Relaxed surfaces of ZnBaS2 (P3121)

Miller indices refer to the conventional cell with roughly a = 7.0 Å, c = 8.1 Å. A slab's termination, or an adsorbate's site, needn't be the most stable one. Unless it was free, the lattice is the bulk crystal's, which may come from another functional.

A (01-12) slab (12 Ba, 24 S and 12 Zn atoms), relaxed in r2SCAN:
48
Lattice="7.0115 0 0 0 14.3487 0 0 0 28.3625" pbc="T T F"
S 3.946 3.004 7.936
S 0.915 12.712 8.269
Ba 2.312 5.208 9.175
Ba 2.319 0.858 9.287
S 5.343 6.164 9.298
Zn 6.16 12.257 9.427
Zn 5.276 3.717 9.56
Ba 2.404 10.475 9.565
S 5.496 10.049 9.726
Zn 6.361 8.011 9.894
S 0.344 3.088 10.394
S 4.558 13.382 10.582
S 1.335 7.692 10.993
S 3.923 3.698 11.671
Zn 1.895 2.832 12.191
Zn 3.132 13.074 12.44
Ba 6.043 5.729 12.487
S 1.89 11.131 12.497
S 1.734 0.533 12.607
Ba 5.677 1.264 12.617
Ba 5.854 10.621 12.791
Zn 2.034 8.819 12.905
S 4.137 8.1 13.558
S 1.029 3.859 14.063
S 4.535 12.916 14.299
S 0.632 8.675 14.805
Zn 5.54 7.955 15.458
Ba 2.349 6.154 15.572
Ba 2.171 1.161 15.746
S 5.24 1.893 15.755
Zn 6.637 3.701 15.923
S 5.396 5.644 15.866
Ba 2.537 11.045 15.875
Zn 5.4 13.943 16.171
S 0.417 13.077 16.692
S 4.841 9.083 17.37
S 1.052 3.393 17.781
S 3.85 13.687 17.968
Zn 2.856 8.764 18.468
S 1.99 6.726 18.637
Ba 5.91 6.299 18.798
Zn 1.771 13.058 18.803
Zn 2.654 4.517 18.935
Ba 5.824 1.567 19.075
S 1.837 10.61 19.065
Ba 5.818 11.566 19.188
S 4.421 4.062 20.094
S 0.441 13.771 20.426

A (01-12) slab (12 Ba, 24 S and 12 Zn atoms), relaxed in r2SCAN:
48
Lattice="7.0115 0 0 0 14.3487 0 0 0 29.11" pbc="T T F"
S 1.203 7.82 7.866
S 0.809 12.77 8.697
Zn 6.452 7.962 9.185
Ba 2.131 10.12 9.588
Zn 6.014 11.974 9.607
Ba 2.08 5.702 9.714
S 5.122 6.127 9.771
S 5.258 9.857 9.767
Ba 2.397 0.558 9.926
Zn 5.624 4.058 10.297
S 0.546 2.974 10.559
S 4.697 13.23 11.068
S 0.789 7.754 11.591
S 4.057 3.221 11.724
Zn 1.909 2.88 12.536
Ba 5.777 10.334 12.816
S 1.862 11.098 12.754
Zn 3.212 12.931 12.895
Ba 5.833 0.999 13.014
S 1.906 0.542 13.076
Ba 5.866 5.847 13.093
Zn 1.899 8.769 13.26
S 3.959 8.048 13.929
S 1.197 4.06 14.359
S 4.702 12.715 14.751
S 0.453 8.726 15.181
Zn 5.405 8.006 15.85
S 5.412 1.884 16.034
Ba 2.36 10.927 16.017
Ba 2.327 1.426 16.096
Zn 6.718 3.843 16.215
Ba 2.271 6.44 16.294
S 5.368 5.676 16.356
Zn 5.415 13.894 16.574
S 0.551 13.553 17.386
S 4.295 9.02 17.519
S 1.191 3.544 18.042
S 4.052 13.801 18.551
Zn 2.118 12.716 18.813
Ba 5.902 1.867 19.184
S 1.752 6.918 19.343
S 1.616 10.647 19.338
Ba 5.585 11.073 19.396
Zn 2.508 4.8 19.502
Ba 5.636 6.655 19.522
Zn 2.946 8.812 19.925
S 4.315 4.004 20.413
S 4.709 8.955 21.244

A (01-11) slab (18 Ba, 36 S and 18 Zn atoms), relaxed in r2SCAN with the first 26 atoms held:
72
Lattice="10.3713 0 0 4.74 13.1975 0 0 0 30.0624" pbc="T T F"
S 4.442 4.656 12.654
S 6.812 11.255 12.654
Zn 8.74 2.254 13.237
Zn 11.11 8.853 13.237
Ba 11.466 4.636 13.405
Ba 13.836 11.234 13.405
S 0.597 1.55 13.516
S 2.967 8.149 13.516
S 7.207 0.57 13.572
S 9.577 7.169 13.572
Zn 4.171 6.34 14.277
Zn 6.541 12.939 14.277
S 3.881 0.371 15.037
S 8.53 3.82 14.982
S 6.251 6.969 15.037
S 10.9 10.419 14.982
Ba 5.461 3.068 15.148
Ba 7.831 9.666 15.148
Zn 8.419 6.095 15.317
Zn 10.789 12.693 15.317
S 2.891 5.213 15.899
S 5.261 11.812 15.899
Ba 9.589 1.398 16.654
Ba 11.959 7.997 16.654
S 6.812 0.08 17.408
S 9.182 6.679 17.408
S 12.115 9.311 7.771
S 8.443 5.756 8.379
S 4.585 5.331 8.686
Ba 6.498 2.93 8.815
Ba 9.309 9.019 8.76
S 7.434 11.692 8.803
Zn 4.27 0.027 8.925
Zn 6.4 6.557 8.945
S 11.232 13.103 9.003
Zn 12.31 11.059 9.11
Zn 9.769 4.786 9.907
Ba 3.143 8.04 10.146
S 3.731 1.922 10.189
S 6.444 8.331 10.338
S 14.309 11.419 10.347
S 11.827 5.323 10.438
Zn 6.119 10.638 10.447
Ba 0.814 0.839 10.467
Zn 3.544 4.263 10.489
S 8.643 3.147 11.056
S 10.98 9.876 11.199
Ba 9.642 12.494 12.019
Ba 7.176 5.946 12.178
Zn 3.132 4.435 18.048
Zn 5.425 10.896 17.978
S 5.377 3.585 18.222
Ba 5.94 6.666 18.162
Ba 3.628 0.023 18.251
S 7.666 10.205 18.275
S 4.036 9.143 18.419
S 1.948 2.614 19.032
Zn 6.627 1.718 19.078
Zn 8.785 8.379 19.145
S 8.672 2.724 19.568
S 10.98 8.838 19.553
Zn 10.486 1.479 19.807
S 5.153 12.481 19.809
S 3.023 5.913 19.905
Ba 10.204 5.485 19.979
Ba 12.405 11.504 20.147
Zn 13.137 8.204 20.327
S 5.453 0.632 20.742
S 7.624 7.138 20.72
Ba 4.337 3.378 21.051
Ba 6.026 9.725 21.144
S 13.66 9.417 22.132
